Relaxed point defects in KTlS3 (Cmc21)

Each is one defect in a periodic cell, named by the atoms that it adds and removes. Nearby atoms may have rearranged, and its site needn't be the most stable one. Unless it was free, the lattice is the bulk crystal's, which may come from another functional.

One K vacancy (K9S30Tl10, charge -1), relaxed in r2SCAN+rVV10:
49
Lattice="0 -10.0379 0 -7.187 0 7.2135 -10.7804 -5.0189 -7.2135" pbc="T T T"
S -10.777 -6.999 -6.831
Tl -10.817 -11.219 -5.93
S -8.822 -8.29 -4.491
S -12.41 -13.386 -4.368
S -12.72 -8.375 -4.404
S -9.128 -13.39 -4.281
K -14.335 -11.045 -3.582
K -7.212 -10.987 -3.562
K -10.824 -5.972 -3.64
S -14.374 -7.945 -3.215
S -7.19 -7.869 -3.248
S -10.801 -12.927 -3.121
Tl -10.713 -9.308 -2.235
Tl -14.539 -14.381 -2.108
Tl -3.332 -9.343 -2.106
Tl -7.148 -4.286 -2.116
S -2.015 -6.853 -0.9
S -16.353 -6.732 -0.904
S -9.17 -6.652 -0.852
S -15.93 -11.896 -0.841
S -5.549 -11.711 -0.796
S -12.662 -11.563 -0.759
S -12.449 -6.666 -0.784
S -1.646 -1.632 -0.829
S -8.831 -11.641 -0.719
S -5.276 -6.542 -0.749
K -14.399 -9.049 0.029
K -7.122 -9.005 -0.041
K -10.826 -4.007 0.027
K -3.498 -4.048 0.024
S -14.293 -12.156 0.409
S -3.624 -7.162 0.38
S -10.788 -7.128 0.384
S -7.169 -2.077 0.454
Tl -14.633 -5.681 1.394
Tl -3.511 -0.706 1.443
Tl -10.801 -10.743 1.537
Tl -7.285 -5.715 1.475
S -8.781 -8.295 2.73
S -12.725 -8.412 2.827
S -5.513 -8.371 2.786
S -5.236 -3.373 2.782
S -12.416 -3.306 2.818
S -9.13 -3.379 2.876
K -7.193 -10.995 3.633
K -10.855 -6.03 3.609
S -7.155 -7.919 3.983
S -10.78 -2.93 4.064
Tl -7.11 -4.325 5.116

One Tl vacancy (K10S30Tl9, charge -1), relaxed in r2SCAN+rVV10:
49
Lattice="0 -10.0379 0 -7.187 0 7.2135 -10.7804 -5.0189 -7.2135" pbc="T T T"
K -10.753 -13.837 -7.069
S -10.812 -6.963 -6.77
S -8.834 -8.291 -4.486
S -12.455 -13.557 -4.399
S -9.105 -13.524 -4.351
S -12.727 -8.339 -4.39
K -14.208 -11.072 -3.704
K -7.312 -11.038 -3.644
K -10.794 -6.021 -3.497
S -10.8 -12.934 -3.28
S -14.383 -7.958 -3.195
S -7.214 -7.912 -3.221
Tl -10.733 -9.339 -2.243
Tl -3.466 -9.324 -2.156
Tl -14.464 -14.375 -2.125
Tl -7.129 -4.293 -2.117
S -15.822 -11.826 -0.965
S -2.076 -6.789 -0.964
S -5.579 -11.747 -0.83
S -12.578 -11.512 -0.813
S -12.424 -6.715 -0.758
S -9.136 -6.656 -0.791
S -16.377 -6.626 -0.824
S -5.328 -6.547 -0.772
S -1.672 -1.473 -0.755
S -8.851 -11.642 -0.729
K -14.46 -9.044 0.004
K -7.127 -9.037 -0.031
K -10.822 -4.007 -0.01
K -3.455 -4.029 0.004
S -14.23 -12.126 0.321
S -3.65 -7.143 0.333
S -10.764 -7.15 0.421
S -7.189 -2.117 0.429
Tl -10.799 -10.752 1.52
Tl -14.488 -5.767 1.487
Tl -7.251 -5.737 1.485
Tl -3.631 -0.763 1.498
S -12.749 -8.438 2.837
S -5.52 -8.391 2.794
S -8.786 -8.338 2.756
S -5.241 -3.434 2.816
S -12.409 -3.299 2.788
S -9.123 -3.417 2.901
K -10.87 -6.022 3.572
K -7.198 -1.015 3.627
S -7.157 -7.944 3.997
S -10.786 -2.919 4.048
Tl -7.091 -4.405 5.173

One Tl vacancy (K10S30Tl9, charge -3), loosely relaxed in r2SCAN+rVV10:
49
Lattice="0 -10.0379 0 -7.187 0 7.2135 -10.7804 -5.0189 -7.2135" pbc="T T T"
K -10.754 -13.74 -6.72
S -10.833 -6.972 -6.746
S -8.76 -8.255 -4.596
S -12.767 -8.24 -4.495
S -8.571 -4.055 -4.502
S -12.632 -13.644 -4.19
S -11.223 -12.185 -3.657
K -7.609 -11.152 -3.697
K -14.218 -11.047 -3.706
K -10.665 -5.959 -3.562
S -7.159 -7.964 -3.303
S -14.365 -7.919 -3.208
Tl -10.83 -9.495 -2.514
Tl -7.159 -4.308 -2.213
Tl -3.492 -9.331 -2.1
Tl -14.415 -14.281 -1.923
S -12.114 -7.111 -1.067
S -12.707 -11.637 -0.883
S -2.066 -6.752 -0.892
S -8.826 -11.815 -0.754
S -15.944 -11.679 -0.808
S -5.57 -11.551 -0.777
S -16.434 -6.708 -0.839
S -5.304 -6.589 -0.715
S -8.953 -6.404 -0.73
S -1.703 -1.393 -0.69
K -7.31 -9.004 -0.064
K -10.97 -4.096 -0.09
K -14.35 -8.969 0
K -3.556 -3.977 -0.029
S -10.586 -7.246 0.3
S -14.315 -12.019 0.427
S -3.633 -7.192 0.394
S -7.152 -2.083 0.459
Tl -10.877 -10.811 1.364
Tl -14.221 -5.734 1.381
Tl -3.625 -0.617 1.531
Tl -7.155 -5.737 1.558
S -8.827 -8.33 2.809
S -12.351 -3.187 2.837
S -12.683 -8.726 2.892
S -9.063 -3.54 2.898
S -5.255 -3.424 2.88
S -5.566 -8.412 2.958
K -11.002 -6.053 3.568
K -7.264 -1.036 3.647
S -10.68 -2.87 4.027
S -7.236 -7.963 4.113
Tl -7.076 -4.352 5.346

One Tl vacancy (K10S30Tl9, charge -2, atomic moments summing to 0.6 μB), relaxed in r2SCAN+rVV10:
49
Lattice="0 -10.0379 0 -7.187 0 7.2135 -10.7804 -5.0189 -7.2135" pbc="T T T"
K -10.777 -13.807 -6.903
S -10.826 -6.981 -6.762
S -12.726 -8.339 -4.452
S -8.786 -8.239 -4.515
S -8.747 -3.786 -4.496
S -12.608 -13.607 -4.307
K -14.241 -11.068 -3.685
K -7.434 -11.07 -3.652
K -10.735 -5.962 -3.554
S -10.994 -12.822 -3.287
S -7.15 -7.899 -3.269
S -14.343 -7.954 -3.204
Tl -10.816 -9.408 -2.352
Tl -7.203 -4.263 -2.199
Tl -3.488 -9.314 -2.119
Tl -14.463 -14.359 -2.044
S -15.872 -11.797 -0.889
S -12.232 -6.956 -0.945
S -2.07 -6.753 -0.924
S -5.563 -11.614 -0.806
S -12.629 -11.515 -0.826
S -16.419 -6.661 -0.845
S -9.001 -6.467 -0.77
S -8.833 -11.731 -0.73
S -5.322 -6.572 -0.741
S -1.696 -1.449 -0.72
K -10.925 -4.041 -0.091
K -14.421 -8.994 0.03
K -7.244 -9.004 -0.034
K -3.536 -4.002 -0.021
S -10.633 -7.182 0.34
S -14.261 -12.081 0.377
S -3.645 -7.157 0.364
S -7.154 -2.093 0.443
Tl -14.429 -5.678 1.437
Tl -10.842 -10.78 1.468
Tl -7.19 -5.728 1.521
Tl -3.66 -0.711 1.509
S -8.809 -8.316 2.791
S -5.231 -3.388 2.84
S -12.355 -3.216 2.796
S -12.688 -8.575 2.851
S -5.552 -8.425 2.87
S -9.077 -3.504 2.906
K -10.954 -6.028 3.569
K -7.265 -1.023 3.634
S -10.717 -2.887 4.038
S -7.196 -7.957 4.061
Tl -7.069 -4.4 5.219

One S vacancy (K10S29Tl10, charge -2), loosely relaxed in r2SCAN+rVV10:
49
Lattice="0 -10.0379 0 -7.187 0 7.2135 -10.7804 -5.0189 -7.2135" pbc="T T T"
S -10.794 -7.081 -6.818
Tl -10.851 -11.628 -4.899
S -12.697 -13.678 -4.5
S -8.836 -8.231 -4.473
S -8.912 -13.56 -4.44
S -12.746 -8.314 -4.422
K -14.3 -11.08 -3.621
K -7.311 -10.997 -3.629
K -10.756 -5.844 -3.62
S -7.191 -7.812 -3.258
S -14.397 -7.902 -3.233
Tl -7.15 -4.257 -2.3
Tl -14.278 -14.361 -2.233
Tl -10.824 -9.168 -2.236
Tl -3.499 -9.391 -2.116
S -5.697 -11.805 -0.975
S -12.605 -11.515 -0.882
S -12.261 -6.81 -0.917
S -16.373 -6.684 -0.87
S -15.92 -11.695 -0.756
S -2.081 -6.829 -0.842
S -9.018 -6.531 -0.76
S -5.336 -6.45 -0.78
S -1.651 -1.613 -0.818
S -8.953 -11.493 -0.718
K -17.926 -14.064 0.002
K -7.08 -9.007 -0.037
K -10.759 -3.972 -0.033
K -3.557 -3.984 0.05
K -14.383 -8.949 0.078
S -7.261 -2.112 0.339
S -14.213 -12.099 0.354
S -3.733 -7.187 0.367
S -10.671 -7.111 0.379
Tl -14.501 -5.443 1.403
Tl -10.894 -10.697 1.486
Tl -3.573 -10.607 1.48
Tl -7.176 -5.734 1.505
S -12.317 -3.226 2.748
S -8.854 -8.422 2.772
S -12.717 -8.462 2.869
S -5.581 -8.354 2.905
S -9.053 -3.495 2.892
S -5.271 -3.515 2.872
K -7.165 -1.049 3.546
K -10.857 -6.036 3.608
S -7.264 -7.964 4.046
S -10.703 -2.917 4.022
Tl -7.107 -4.399 5.256

One interstitial K atom (K11S30Tl10, charge +1), loosely relaxed in r2SCAN+rVV10:
51
Lattice="0 -10.0379 0 -7.187 0 7.2135 -10.7804 -5.0189 -7.2135" pbc="T T T"
K -10.754 -14.137 -7.176
S -10.787 -7.218 -6.782
Tl -10.711 -10.724 -5.895
S -8.61 -8.262 -4.454
S -12.44 -13.48 -4.427
S -9.103 -13.428 -4.448
S -12.803 -8.423 -4.323
K -10.803 -6.114 -3.698
K -7.115 -11.011 -3.591
K -14.401 -11.064 -3.509
S -10.769 -13.119 -3.26
S -14.455 -7.946 -3.166
S -7.015 -7.84 -3.182
Tl -10.72 -9.965 -2.709
Tl -14.401 -14.379 -2.126
Tl -7.164 -4.218 -2.12
Tl -3.524 -9.405 -1.919
S -9.016 -6.392 -0.959
S -10.691 -7.623 -0.945
S -12.425 -6.475 -0.907
S -16.013 -11.662 -0.755
S -5.542 -11.656 -0.758
S -12.747 -11.603 -0.834
S -8.788 -11.637 -0.825
S -16.384 -6.783 -0.84
S -1.68 -1.71 -0.706
S -1.981 -6.744 -0.555
S -5.289 -6.714 -0.416
K -10.786 -3.831 -0.198
K -14.215 -8.96 0.02
K -7.351 -9.007 0.085
K -3.618 -4.015 0.179
S -14.347 -12.102 0.421
S -7.182 -2.116 0.422
S -3.589 -7.201 0.701
Tl -10.82 -10.802 1.476
Tl -14.632 -5.729 1.513
K -10.723 -6.278 1.628
Tl -3.674 -0.738 1.567
Tl -7.071 -5.766 1.713
S -12.414 -3.43 2.726
S -5.312 -3.4 2.838
S -5.64 -8.417 2.927
S -9.18 -3.565 2.87
S -12.496 -8.458 2.993
S -8.932 -8.384 3.003
K -7.314 -1.061 3.636
S -10.818 -2.886 3.965
S -7.253 -7.965 4.164
K -10.952 -5.883 4.433
Tl -7.145 -4.34 5.126

One interstitial Tl atom (K10S30Tl11, charge +1), relaxed in r2SCAN+rVV10:
51
Lattice="0 -10.0379 0 -7.187 0 7.2135 -10.7804 -5.0189 -7.2135" pbc="T T T"
S -10.782 -7.155 -6.781
Tl -10.968 -10.843 -5.945
S -12.472 -13.366 -4.478
S -8.901 -8.436 -4.47
S -9.19 -13.542 -4.429
S -12.824 -8.317 -4.386
K -7.393 -11.143 -3.541
K -10.812 -6.087 -3.484
S -10.828 -13.04 -3.255
S -7.326 -8.077 -3.151
S -14.452 -7.938 -3.142
Tl -10.977 -9.731 -2.708
Tl -7.329 -4.629 -2.223
Tl -14.296 -14.404 -2.124
Tl -3.326 -9.389 -2.146
S -8.652 -12.352 -0.974
S -5.436 -11.693 -0.856
S -2.024 -6.805 -0.874
S -12.816 -11.759 -0.816
S -16.352 -6.745 -0.813
S -1.645 -1.661 -0.761
S -16.081 -11.675 -0.747
S -9.193 -6.804 -0.716
S -12.498 -6.66 -0.738
S -5.265 -6.335 -0.746
K -17.931 -14.124 0.014
K -14.368 -9.085 0.008
K -6.415 -8.953 0.025
Tl -9.505 -9.718 0.085
K -10.917 -4.036 0.136
K -3.544 -3.989 0.082
S -7.066 -2.149 0.34
S -14.443 -12.212 0.42
S -3.659 -7.096 0.384
S -10.881 -7.065 0.487
Tl -14.535 -5.836 1.471
Tl -7.328 -5.709 1.521
Tl -3.542 -0.779 1.552
Tl -11.52 -11.016 1.944
S -8.78 -8.314 2.785
S -5.283 -3.34 2.821
S -12.826 -8.47 2.926
S -9.197 -3.44 2.873
S -5.497 -8.451 2.966
S -12.502 -3.425 2.961
K -7.261 -11.058 3.592
K -3.702 -6.016 3.618
K -10.878 -6.085 3.66
S -7.176 -7.944 4.072
S -10.802 -3 4.126
Tl -7.199 -4.317 5.059

One interstitial Tl atom (K10S30Tl11, charge +3), relaxed in r2SCAN+rVV10:
51
Lattice="0 -10.0379 0 -7.187 0 7.2135 -10.7804 -5.0189 -7.2135" pbc="T T T"
S -10.718 -7.122 -6.81
Tl -10.794 -10.73 -5.883
S -12.432 -13.317 -4.436
S -9.167 -13.19 -4.428
S -8.852 -8.351 -4.445
S -12.735 -8.412 -4.302
K -7.183 -10.888 -3.591
K -10.696 -5.944 -3.612
S -10.814 -12.876 -3.232
S -7.256 -7.811 -3.222
S -14.42 -8.023 -3.123
Tl -7.144 -4.337 -2.476
Tl -10.72 -9.312 -2.243
Tl -14.365 -14.218 -1.909
S -2.007 -6.761 -0.945
S -9.217 -6.742 -0.886
S -5.683 -2.069 -0.946
S -1.545 -1.88 -0.89
S -16 -11.734 -0.782
S -12.787 -11.684 -0.848
S -8.858 -11.671 -0.817
S -16.297 -6.611 -0.814
S -12.472 -6.611 -0.789
S -5.269 -6.623 -0.793
Tl -3.723 -10.09 -0.586
K -10.774 -4.027 -0.058
K -0.019 -9.06 -0.007
K -14.431 -9.009 0.002
K -7.185 -9.034 -0.032
S -3.61 -7.227 0.228
K -3.522 -4.062 0.155
S -10.825 -7.119 0.364
S -7.238 -2.12 0.385
S -14.371 -12.09 0.459
Tl -10.919 -10.707 1.067
Tl -7.381 -5.435 1.141
Tl -14.402 -5.636 1.377
Tl -3.365 -0.78 2.346
S -8.62 -7.788 2.572
S -12.829 -8.044 2.701
S -12.346 -3.056 2.68
S -5.444 -8.505 2.815
S -5.251 -3.383 2.816
S -9.099 -3.244 2.759
K -7.171 -10.967 3.611
K -3.679 -6.054 3.588
K -10.855 -5.78 3.655
Tl -10.577 -9.293 3.828
S -7.038 -7.766 3.903
S -10.722 -2.736 3.908
Tl -7.158 -4.35 4.977

One interstitial Tl atom (K10S30Tl11, charge -1), relaxed in r2SCAN+rVV10:
51
Lattice="0 -10.0379 0 -7.187 0 7.2135 -10.7804 -5.0189 -7.2135" pbc="T T T"
K -10.81 -14.028 -7.179
S -10.802 -7.127 -6.801
Tl -10.875 -10.7 -5.62
S -8.631 -8.012 -4.635
S -12.249 -13.271 -4.432
S -12.736 -8.416 -4.43
S -8.976 -13.524 -4.224
K -10.768 -6.009 -3.559
K -14.272 -11.16 -3.296
S -7.111 -7.715 -3.254
K -7.57 -10.786 -3.155
S -14.386 -8.084 -3.242
S -10.652 -12.902 -3.142
Tl -14.21 -4.865 -2.696
Tl -3.543 -9.339 -2.109
Tl -10.681 -9.177 -2.1
Tl -7.066 -4.321 -2.005
S -12.198 -11.052 -0.861
S -16.417 -6.762 -0.906
S -15.239 -13.167 -0.798
S -5.58 -11.628 -0.801
S -16.218 -11.316 -0.78
S -12.287 -6.613 -0.812
S -5.199 -6.677 -0.718
S -1.936 -6.643 -0.721
S -9.037 -6.334 -0.677
S -1.681 -1.58 -0.746
S -8.857 -11.61 -0.492
K -14.253 -8.823 -0.056
K -3.578 -4.018 0.001
K -10.931 -3.863 0.039
K -7.253 -8.911 0.072
S -10.658 -7.058 0.422
S -3.557 -7.096 0.498
S -7.123 -2.036 0.547
Tl -13.963 -11.759 1.18
Tl -14.547 -5.605 1.31
Tl -3.682 -0.697 1.311
Tl -10.722 -10.536 1.506
Tl -7.111 -5.714 1.612
S -5.238 -3.33 2.724
S -5.522 -8.352 2.83
S -9.128 -3.388 2.842
S -8.788 -8.405 2.883
S -12.642 -8.55 2.997
S -12.413 -3.599 2.971
K -7.213 -11.01 3.649
K -10.72 -6.089 3.66
S -10.754 -2.942 4.048
S -7.136 -7.882 4.051
Tl -7.177 -4.291 5.052

One interstitial Tl atom (K10S30Tl11, charge +2, atomic moments summing to 0.7 μB), relaxed in r2SCAN+rVV10:
51
Lattice="0 -10.0379 0 -7.187 0 7.2135 -10.7804 -5.0189 -7.2135" pbc="T T T"
S -10.714 -7.069 -6.861
Tl -10.797 -10.723 -5.802
S -12.406 -13.285 -4.474
S -8.849 -8.331 -4.467
S -9.14 -13.294 -4.433
S -12.729 -8.443 -4.327
K -7.222 -10.942 -3.665
K -10.725 -5.957 -3.65
S -10.783 -12.899 -3.245
S -7.225 -7.868 -3.247
S -14.401 -8.068 -3.136
Tl -7.138 -4.34 -2.341
Tl -10.709 -9.278 -2.216
Tl -14.374 -14.198 -1.862
S -5.715 -1.904 -1.023
S -1.524 -1.766 -0.956
S -12.78 -11.69 -0.862
S -9.184 -6.7 -0.913
S -1.957 -6.575 -0.888
S -16.008 -11.683 -0.794
S -8.896 -11.643 -0.835
S -16.27 -6.579 -0.848
S -12.456 -6.627 -0.835
S -5.24 -6.556 -0.814
Tl -3.71 -9.923 -0.389
K -7.174 -9.018 -0.092
K -10.753 -4.04 -0.072
K -14.419 -8.999 -0.024
K -3.559 -3.883 0.091
S -10.8 -7.094 0.333
S -3.577 -6.969 0.309
S -7.248 -2.104 0.345
S -14.38 -12.089 0.434
Tl -10.895 -10.787 1.094
Tl -7.318 -5.552 1.295
Tl -14.387 -5.686 1.427
Tl -3.421 -0.721 2.488
S -8.683 -8.03 2.564
S -12.818 -8.161 2.661
S -9.123 -3.286 2.748
S -12.378 -3.19 2.673
S -5.468 -8.435 2.789
S -5.238 -3.389 2.809
K -7.174 -10.977 3.533
K -3.663 -6.064 3.586
K -10.808 -5.921 3.615
Tl -10.653 -9.52 3.905
S -7.108 -7.843 3.908
S -10.764 -2.885 3.921
Tl -7.186 -4.288 5.033
K -7.222 -9.005 7.155

One interstitial S atom (K10S31Tl10, charge +2), loosely relaxed in r2SCAN+rVV10:
51
Lattice="0 -10.0379 0 -7.187 0 7.2135 -10.7804 -5.0189 -7.2135" pbc="T T T"
S -10.732 -7.158 -6.851
Tl -10.821 -10.657 -5.843
S -8.911 -13.665 -4.986
S -12.442 -13.281 -4.355
S -12.753 -8.346 -4.401
S -8.798 -8.268 -4.415
K -10.823 -5.968 -3.65
K -7.327 -11.054 -3.584
S -7.179 -7.971 -3.156
S -14.387 -7.895 -3.205
S -9.369 -13.371 -3.059
S -11.198 -12.322 -3.079
Tl -14.401 -14.351 -2.122
Tl -3.585 -9.356 -2.127
Tl -10.846 -9.174 -2.113
Tl -6.745 -4.537 -2.117
S -5.723 -11.81 -0.854
S -1.986 -6.667 -0.869
S -16.057 -11.71 -0.772
S -12.8 -11.668 -0.804
S -5.221 -6.761 -0.752
S -16.324 -6.653 -0.847
S -12.328 -6.726 -0.84
S -9.055 -6.59 -0.759
S -1.624 -1.768 -0.792
S -9.01 -11.439 -0.588
K -0.185 -9.068 -0.076
K -14.402 -9.002 0.003
K -10.79 -3.997 0.007
K -3.604 -4.05 0.042
K -7.179 -9.042 0.072
S -7.362 -2.214 0.336
S -14.412 -12.09 0.409
S -10.703 -7.144 0.376
S -3.548 -7.119 0.422
Tl -3.809 -0.782 1.421
Tl -10.97 -10.71 1.539
Tl -14.269 -5.879 1.48
Tl -7.288 -5.796 1.545
S -8.835 -8.338 2.806
S -9.149 -3.407 2.832
S -12.391 -3.203 2.75
S -5.233 -3.197 2.753
S -12.722 -8.455 2.886
S -5.557 -8.415 2.867
K -7.298 -11.051 3.619
K -10.83 -6.043 3.585
K -3.749 -5.953 3.616
S -7.207 -7.99 4.046
S -10.782 -2.992 4.03
Tl -7.185 -4.337 5.027

One interstitial S atom (K10S31Tl10, charge -2), loosely relaxed in r2SCAN+rVV10:
51
Lattice="0 -10.0379 0 -7.187 0 7.2135 -10.7804 -5.0189 -7.2135" pbc="T T T"
S -10.821 -7.072 -6.839
Tl -10.936 -10.651 -5.49
S -12.316 -13.353 -4.575
S -8.778 -8.3 -4.543
S -12.86 -8.287 -4.423
S -9.066 -13.598 -4.256
K -7.283 -11.099 -3.662
K -10.877 -6.051 -3.675
S -14.547 -7.884 -3.27
S -7.167 -7.943 -3.273
S -10.777 -13.053 -3.205
Tl -14.289 -14.362 -2.315
Tl -10.672 -9.327 -2.184
Tl -3.886 -9.449 -2.006
Tl -7.14 -4.501 -1.97
S -12.944 -11.815 -1.008
S -9.333 -6.858 -0.967
S -5.043 -6.797 -0.877
S -16.379 -6.658 -0.867
S -12.58 -6.418 -0.902
S -5.818 -11.834 -0.841
S -9.037 -11.629 -0.821
S -1.676 -1.62 -0.827
S -1.753 -6.216 -0.653
S -16.178 -11.285 -0.315
K -14.168 -8.964 -0.075
K -7.189 -9.047 -0.115
K -10.745 -4.077 0.003
K -3.729 -3.963 0.008
S -10.997 -7.23 0.237
S -3.375 -7.114 0.328
S -14.442 -12.186 0.389
S -7.443 -2.106 0.42
Tl -14.57 -5.71 1.358
Tl -3.726 -0.724 1.441
Tl -11.081 -11.026 1.521
S -9.287 -8.886 2.189
Tl -7.383 -6.443 2.241
S -5.445 -8.566 2.539
S -5.39 -3.335 2.71
S -12.705 -8.516 2.817
S -12.579 -3.586 2.878
S -9.262 -3.406 2.869
K -3.477 -5.953 3.334
K -10.923 -6.106 3.46
K -7.319 -10.876 3.591
S -10.932 -3.003 4.039
S -8.882 -8.166 4.113
S -5.623 -7.589 4.485
Tl -7.109 -4.238 5.071
K -7.234 -8.896 6.964

One interstitial S atom (K10S31Tl10, charge +1, atomic moments summing to 0.7 μB), loosely relaxed in r2SCAN+rVV10:
51
Lattice="0 -10.0379 0 -7.187 0 7.2135 -10.7804 -5.0189 -7.2135" pbc="T T T"
S -10.744 -7.142 -6.836
Tl -10.814 -10.653 -5.869
S -8.901 -13.712 -4.971
S -12.443 -13.268 -4.369
S -12.738 -8.41 -4.393
S -8.813 -8.294 -4.419
K -10.847 -5.982 -3.676
K -7.352 -11.073 -3.58
S -7.196 -7.96 -3.154
S -14.366 -7.885 -3.208
S -11.163 -12.282 -3.133
S -9.393 -13.404 -3.045
Tl -14.383 -14.323 -2.075
Tl -3.576 -9.373 -2.137
Tl -10.832 -9.179 -2.093
Tl -6.748 -4.502 -2.105
S -5.706 -11.802 -0.85
S -12.322 -6.736 -0.862
S -1.989 -6.666 -0.888
S -16.056 -11.712 -0.774
S -12.809 -11.658 -0.811
S -5.225 -6.736 -0.758
S -16.331 -6.636 -0.84
S -9.063 -6.588 -0.761
S -1.63 -1.767 -0.806
S -8.996 -11.418 -0.56
K -0.18 -9.064 -0.078
K -14.409 -9.005 -0.004
K -10.791 -3.984 -0.011
K -3.596 -4.045 0.041
K -7.167 -9.032 0.059
S -14.411 -12.089 0.429
S -10.712 -7.122 0.393
S -3.549 -7.109 0.413
S -7.339 -2.193 0.371
Tl -3.811 -0.775 1.428
Tl -10.993 -10.716 1.541
Tl -14.262 -5.894 1.479
Tl -7.298 -5.786 1.538
S -8.833 -8.35 2.795
S -9.143 -3.441 2.836
S -12.399 -3.24 2.76
S -5.218 -3.198 2.752
S -12.735 -8.493 2.907
S -5.547 -8.441 2.868
K -7.301 -11.05 3.61
K -10.846 -6.047 3.575
K -3.761 -5.958 3.62
S -7.202 -7.975 4.035
S -10.777 -2.963 4.026
Tl -7.186 -4.313 5.04

One interstitial S atom (K10S31Tl10, charge -1, atomic moments summing to 0.7 μB), relaxed in r2SCAN+rVV10:
51
Lattice="0 -10.0379 0 -7.187 0 7.2135 -10.7804 -5.0189 -7.2135" pbc="T T T"
S -10.842 -7.101 -6.806
Tl -10.908 -10.696 -5.484
S -12.416 -13.381 -4.484
S -8.829 -8.303 -4.484
S -12.865 -8.362 -4.358
S -9.15 -13.557 -4.268
K -7.317 -11.073 -3.673
K -10.91 -6.06 -3.614
S -7.176 -7.916 -3.28
S -10.838 -13.056 -3.16
S -14.551 -7.899 -3.225
Tl -14.207 -14.402 -2.149
Tl -3.83 -9.462 -2.073
Tl -10.732 -9.339 -2.144
Tl -7.139 -4.436 -2.046
S -12.971 -11.846 -0.944
S -5.737 -11.804 -0.867
S -9.282 -6.793 -0.91
S -5.044 -6.819 -0.909
S -8.98 -11.655 -0.819
S -16.382 -6.648 -0.791
S -12.54 -6.5 -0.795
S -1.674 -1.713 -0.849
S -1.775 -6.248 -0.615
S -16.227 -11.375 -0.398
K -7.207 -9.081 -0.284
K -14.29 -8.997 -0.055
K -10.76 -4.054 0.028
K -3.755 -4.001 0.032
S -10.906 -7.212 0.33
S -3.409 -7.138 0.347
S -14.505 -12.199 0.427
S -7.354 -2.086 0.404
Tl -14.573 -5.712 1.431
Tl -11.014 -10.909 1.47
Tl -3.631 -0.788 1.479
Tl -7.344 -6.227 1.828
S -9.008 -8.788 2.253
S -5.527 -8.584 2.281
S -5.381 -3.345 2.742
S -12.742 -8.475 2.769
S -12.536 -3.438 2.825
S -9.222 -3.335 2.828
K -10.95 -6.021 3.467
K -3.612 -5.992 3.475
K -7.207 -10.896 3.656
S -10.884 -2.955 4.017
S -8.752 -7.966 4.113
S -5.76 -7.937 4.217
Tl -7.225 -4.244 5.066
K -7.29 -8.949 7.057

K in place of one S atom (K11S29Tl10, charge +1), loosely relaxed in r2SCAN+rVV10:
50
Lattice="0 -10.0379 0 -7.187 0 7.2135 -10.7804 -5.0189 -7.2135" pbc="T T T"
S -10.61 -6.977 -6.729
Tl -10.978 -10.712 -5.704
K -9.122 -14.096 -5.457
S -12.078 -13.197 -4.471
S -8.792 -8.134 -4.381
S -12.696 -8.507 -4.334
K -7.427 -11.024 -3.538
K -10.998 -6.018 -3.406
S -14.318 -7.912 -3.166
S -10.508 -12.723 -3.12
S -7.163 -7.918 -3.111
Tl -14.227 -14.325 -2.154
Tl -10.785 -9.573 -2.169
Tl -3.667 -9.442 -2.239
Tl -6.965 -4.273 -1.901
S -12.821 -11.825 -0.873
S -1.979 -6.392 -0.929
S -5.532 -11.634 -0.806
S -5.236 -6.732 -0.814
S -9.044 -6.555 -0.791
S -1.465 -1.932 -0.799
S -8.792 -11.73 -0.689
S -12.321 -6.991 -0.735
S -16.104 -11.916 -0.616
S -16.193 -6.214 -0.647
K -0.694 -9.049 -0.346
K -14.754 -9.038 -0.066
K -7.253 -9.043 0.049
K -10.777 -4.038 -0.038
K -3.648 -3.969 0.087
S -3.53 -7.05 0.319
S -10.602 -7.213 0.426
S -14.357 -12.061 0.512
S -7.122 -2.14 0.453
Tl -10.939 -10.738 1.362
Tl -13.752 -6.05 1.489
Tl -7.255 -5.761 1.568
Tl -3.743 -0.757 1.559
S -5.478 -8.487 2.848
S -8.787 -8.31 2.79
S -12.372 -3.157 2.758
S -5.181 -3.184 2.806
S -12.734 -8.507 2.894
S -9.103 -3.424 2.855
K -10.832 -5.994 3.605
K -3.681 -6.041 3.614
K -7.238 -11.032 3.659
S -7.13 -7.93 3.991
S -10.737 -2.854 4.015
Tl -7.251 -4.29 5.087

K in place of one S atom (K11S29Tl10, charge -1), loosely relaxed in r2SCAN+rVV10:
50
Lattice="0 -10.0379 0 -7.187 0 7.2135 -10.7804 -5.0189 -7.2135" pbc="T T T"
K -10.734 -14.142 -7.153
S -10.771 -7.205 -6.845
Tl -10.911 -10.911 -5.939
S -12.736 -13.692 -4.573
S -8.78 -13.666 -4.596
S -8.863 -8.368 -4.466
S -12.713 -8.422 -4.419
K -10.747 -5.926 -3.775
K -7.274 -11.052 -3.655
K -14.357 -11.107 -3.601
S -7.231 -7.877 -3.257
S -14.366 -7.939 -3.25
K -10.74 -12.375 -2.858
Tl -14.328 -14.458 -2.309
Tl -7.148 -4.321 -2.309
Tl -3.522 -9.458 -2.12
Tl -10.812 -9.012 -2.113
S -5.711 -11.821 -0.98
S -16.355 -6.74 -0.875
S -12.263 -6.734 -0.948
S -12.654 -11.488 -0.752
S -2.052 -6.811 -0.839
S -9.061 -6.52 -0.767
S -5.317 -6.497 -0.793
S -1.633 -1.697 -0.815
S -15.947 -11.703 -0.744
S -8.941 -11.533 -0.576
K -7.099 -9.017 -0.034
K -14.354 -8.958 0.074
K -3.609 -3.993 0.054
K -10.779 -4.014 0.248
S -14.277 -12.206 0.408
S -3.714 -7.219 0.366
S -10.707 -7.101 0.386
S -7.208 -2.154 0.396
Tl -3.605 -10.626 1.425
Tl -14.409 -5.572 1.405
Tl -7.155 -5.748 1.479
Tl -10.905 -10.72 1.601
S -8.865 -8.422 2.772
S -5.245 -3.475 2.828
S -12.731 -8.473 2.888
S -5.595 -8.362 2.89
S -9.04 -3.506 2.931
S -12.328 -3.275 2.864
K -7.169 -1.038 3.564
K -10.842 -6.066 3.652
S -7.271 -7.963 4.038
S -10.68 -2.947 4.09
Tl -7.067 -4.376 5.101
